Relaxed surfaces of FePdSb (P4/nmm)

Miller indices refer to the conventional cell with roughly a = 4.0 Å, c = 6.3 Å. A slab's termination, or an adsorbate's site, needn't be the most stable one. Unless it was free, the lattice is the bulk crystal's, which may come from another functional.

A (001) slab (4 Fe, 4 Pd and 4 Sb atoms, net moment 11 μB), relaxed in RPBE:
12
Lattice="3.9879 0 0 0 3.9879 0 0 0 24.97" pbc="T T F"
Sb 0 1.994 7.11
Pd 1.994 0 7.275
Fe 0 0 9.126
Fe 1.994 1.994 9.126
Pd 0 1.994 11.01
Sb 1.994 0 11.152
Sb 0 1.994 13.818
Pd 1.994 0 13.96
Fe 0 0 15.844
Fe 1.994 1.994 15.844
Pd 0 1.994 17.695
Sb 1.994 0 17.86

A (001) slab with H added as an adsorbate (8 Fe, 1 H, 8 Pd and 8 Sb atoms, net moment 21.9 μB), relaxed in RPBE with the first 16 atoms held:
25
Lattice="3.9879 3.9879 0 -3.9879 3.9879 0 0 0 24.97" pbc="T T F"
Sb 0 1.994 5.86
Sb 0 5.982 5.86
Pd -1.994 3.988 6.025
Pd 1.994 3.988 6.025
Fe 0 0 7.876
Fe -1.994 1.994 7.876
Fe 1.994 1.994 7.876
Fe 0 3.988 7.876
Pd 0 1.994 9.76
Pd 0 5.982 9.76
Sb -1.994 3.988 9.902
Sb 1.994 3.988 9.902
Sb 0 1.994 12.568
Sb 0 5.982 12.568
Pd -1.994 3.988 12.71
Pd 1.994 3.988 12.71
Fe 0 0.131 14.607
Fe -1.859 1.994 14.608
Fe 1.863 1.994 14.607
Fe 0 3.853 14.608
Pd 0.002 5.98 16.256
Pd 0.005 1.989 16.717
Sb -1.992 3.986 16.653
Sb 1.995 3.987 16.653
H 0.004 1.99 18.326

A (001) slab with H added as an adsorbate (8 Fe, 1 H, 8 Pd and 8 Sb atoms, net moment 21.7 μB), relaxed in RPBE with the first 16 atoms held:
25
Lattice="3.9879 3.9879 0 -3.9879 3.9879 0 0 0 24.97" pbc="T T F"
Sb 0 1.994 5.86
Sb 0 5.982 5.86
Pd -1.994 3.988 6.025
Pd 1.994 3.988 6.025
Fe 0 0 7.876
Fe -1.994 1.994 7.876
Fe 1.994 1.994 7.876
Fe 0 3.988 7.876
Pd 0 1.994 9.76
Pd 0 5.982 9.76
Sb -1.994 3.988 9.902
Sb 1.994 3.988 9.902
Sb 0 1.994 12.568
Sb 0 5.982 12.568
Pd -1.994 3.988 12.71
Pd 1.994 3.988 12.71
Fe 1.992 2.082 14.598
Fe 0.089 3.986 14.597
Fe 3.899 3.986 14.6
Fe 1.992 5.893 14.6
Pd 0 1.994 16.428
Pd -0.005 5.977 16.429
Sb -1.997 3.985 16.506
Sb 1.994 3.988 16.706
H -2.006 3.976 18.248

A (001) slab with CO added as an adsorbate (1 C, 8 Fe, 1 O, 8 Pd and 8 Sb atoms, net moment 21.6 μB), relaxed in RPBE with the first 16 atoms held:
26
Lattice="3.9879 3.9879 0 -3.9879 3.9879 0 0 0 24.97" pbc="T T F"
Sb 0 1.994 5.86
Sb 0 5.982 5.86
Pd -1.994 3.988 6.025
Pd 1.994 3.988 6.025
Fe 0 0 7.876
Fe -1.994 1.994 7.876
Fe 1.994 1.994 7.876
Fe 0 3.988 7.876
Pd 0 1.994 9.76
Pd 0 5.982 9.76
Sb -1.994 3.988 9.902
Sb 1.994 3.988 9.902
Sb 0 1.994 12.568
Sb 0 5.982 12.568
Pd -1.994 3.988 12.71
Pd 1.994 3.988 12.71
Fe 0 0.17 14.611
Fe -1.824 1.994 14.611
Fe 1.824 1.994 14.611
Fe 0 3.818 14.611
Pd 0 5.982 16.216
Sb -1.994 3.988 16.543
Sb 1.994 3.988 16.543
Pd 0 1.994 16.962
C -0.003 1.994 18.921
O -0.006 1.994 20.073

A (001) slab (8 Fe, 8 Pd and 8 Sb atoms, net moment 22.1 μB), relaxed in RPBE with the first 16 atoms held:
24
Lattice="3.9879 3.9879 0 -3.9879 3.9879 0 0 0 24.97" pbc="T T F"
Sb 0 1.994 5.86
Sb 0 5.982 5.86
Pd -1.994 3.988 6.025
Pd 1.994 3.988 6.025
Fe 0 0 7.876
Fe -1.994 1.994 7.876
Fe 1.994 1.994 7.876
Fe 0 3.988 7.876
Pd 0 1.994 9.76
Pd 0 5.982 9.76
Sb -1.994 3.988 9.902
Sb 1.994 3.988 9.902
Sb 0 1.994 12.568
Sb 0 5.982 12.568
Pd -1.994 3.988 12.71
Pd 1.994 3.988 12.71
Fe 0 0.005 14.595
Fe -1.989 1.994 14.595
Fe 1.989 1.994 14.595
Fe 0 3.983 14.595
Pd 0 1.994 16.45
Pd 0 5.982 16.435
Sb -1.994 3.988 16.616
Sb 1.994 3.988 16.616
